Relaxed crystal structures

Bi2O3 (P31c), relaxed in PBEsol:
{"group": "P31c", "cell": {"a": 7.692, "c": 6.007}, "sites": [["Bi", "2b", "1/3", "2/3", 0.482], ["Bi", "6c", 0.1964, 0.8478, 0.9908], ["O", "6c", 0.1197, 0.8652, 0.3729], ["O", "6c", 0.498, 0.573, 0.6912]]}

Bi2O3 (P21/m), relaxed in r2SCAN:
{"group": "P2_1/m", "cell": {"a": 9.937, "b": 3.506, "c": 9.584, "beta": 96.43}, "sites": [["Bi", "2e", 0.0095, 0.25, 0.1757], ["Bi", "2e", 0.4791, 0.25, 0.3254], ["Bi", "2e", 0.345, 0.25, 0.9418], ["Bi", "2e", 0.8412, 0.25, 0.5043], ["O", "2e", 0.0453, 0.25, 0.6101], ["O", "2e", 0.5515, 0.25, 0.9045], ["O", "2e", 0.1773, 0.25, 0.34], ["O", "2e", 0.6621, 0.25, 0.2101], ["O", "2e", 0.4234, 0.25, 0.5704], ["O", "2e", 0.9034, 0.25, 0.9146]]}

Bi2O3 (P21/c), relaxed in r2SCAN:
{"group": "P2_1/c", "cell": {"a": 3.859, "b": 14.015, "c": 6.013, "beta": 93.53}, "sites": [["Bi", "4e", 0.2408, 0.5721, 0.7392], ["Bi", "4e", 0.8532, 0.6854, 0.2643], ["O", "4e", 0.2045, 0.376, 0.0777], ["O", "4e", 0.1781, 0.5621, 0.3578], ["O", "4e", 0.2074, 0.7212, 0.611]]}

Bi2O3 (R32), relaxed in r2SCAN:
{"group": "R32", "cell": {"a": 6.287, "c": 7.842}, "sites": [["Bi", "6c", 0, 0, 0.2981], ["O", "9e", 0.2489, 0, 0.5]]}

La2O3 (R32), relaxed in r2SCAN:
{"group": "R32", "cell": {"a": 5.989, "c": 8.651}, "sites": [["La", "6c", 0, 0, 0.2899], ["O", "9e", 0.2901, 0, 0.5]]}

Bi2O3 (Pc), relaxed in r2SCAN:
{"group": "Pn", "cell": {"a": 7.203, "b": 7.241, "c": 6.445, "beta": 87.44}, "sites": [["Bi", "2a", 0, 0.8445, 0.485], ["Bi", "2a", 0.0142, 0.1402, 0.9736], ["Bi", "2a", 0.7147, 0.6273, 0.9029], ["Bi", "2a", 0.2067, 0.6268, 0.9066], ["O", "2a", -0.0304, 0.599, 0.6864], ["O", "2a", 0.1701, -0.083, 0.7472], ["O", "2a", 0.7208, 0.9035, 0.7032], ["O", "2a", 0.9629, 0.3823, 0.221], ["O", "2a", 0.7144, 0.673, 0.343], ["O", "2a", 0.2235, 0.6659, 0.3504]]}
